Crystal record: CuFeCoSn2 (Pmma)

This crystal was derived from CuFeCoGe2 (Pmma; itself a constructed crystal) by replacing Ge by Sn.

Our DFT code relaxed the cell in PBEsol, with our DFT code's soft PAW datasets, plane waves to 420 eV, Gaussian smearing of 0.1 eV. A copy was also relaxed with the hybrid HSE06 (our DFT code) and the machine-learned potential PET-OMat-S.

Computing times, on virtual CPUs of a shared AMD EPYC server
Method | k-points | One run
PBEsol (our DFT code) | 6×8×5 | 2.3 min on 1 CPU
r2SCAN (our DFT code) | 6×8×5 | 73 s on 2 CPUs
HSE06 (our DFT code) | 6×8×5 | 88 s on 16 CPUs
PET-OMat-S | n/a | under 1 s on 1 CPU
PBEsol+DMFT (w2dynamics) | 8×8×6 | not given
One run is the wall time to compute the 10-atom cell from scratch, at fixed geometry with those k-points, plus any analysis of its bands, orbitals and charges, which differs between methods. DMFT's k-points and times are for primitive cells, which can have fewer atoms, and one run covers its bands and all the iterations of its loop.

HSE06 tends to make a metal's bands too wide and its moments too large, so a GGA is often nearer to measurement. The density of states is a broadened average over interpolated bands, and can be 20% or more from the value at the Fermi level itself. Bulk CuFeCoSn2 was computed with parallel spins. At its relaxed geometry under PBEsol, the lower of two antiparallel starts ends within 15 meV per magnetic atom, so the true order is left open.

The crystal is orthorhombic (Pmma). Its primitive cell in POSCAR format:
CuFeCoSn2
1.0
5.1672 0 0
0 4.0594 0
0 0 7.1692
Fe Co Cu Sn
2 2 2 4
Direct
0.75 0 0.3482
0.25 0 0.6518
0.5 0 0
0 0 0
0.5 0.5 0.5
0 0.5 0.5
0.75 0 0.7002
0.25 0 0.2998
0.75 0.5 0.1278
0.25 0.5 0.8722

At 0 K, PBEsol finds no imaginary vibration at the zone centre, though r2SCAN in our DFT code finds it unstable, with imaginary vibration at the zone centre (down to 562i cm⁻¹).

Property | PBEsol | HSE06 | PET-OMat-S
Formation energy (eV/atom) | −0.055 | n/a | 0.000
Spin moment per atom (μB) | 0.25 | 0.94 | n/a
Volume per atom (Å³) | 15.04 | n/a | 15.73
Bulk modulus (GPa) | 136 | n/a | 96
Density of states within 0.4 eV of E_F (states/eV per atom) | 0.88 | 0.34 | n/a

It has no band gap in PBEsol, and the states at the Fermi level are mainly Fe d and Co d. It has none in HSE06 either. VdW-DF2 in the program VASP disagrees on the volume per atom, giving 17.30 Å³. Dynamical mean-field theory (PBEsol+DMFT in w2dynamics; U = 7.3 eV and J = 0.88 eV on Co d; U = 6.6 eV and J = 0.82 eV on Fe d) describes the paramagnet at 600 K. Such results depend on U and J. The paramagnet is a Fermi liquid. It has a mass enhancement of 1.9 and unscreened d moments of up to 0.9 μB.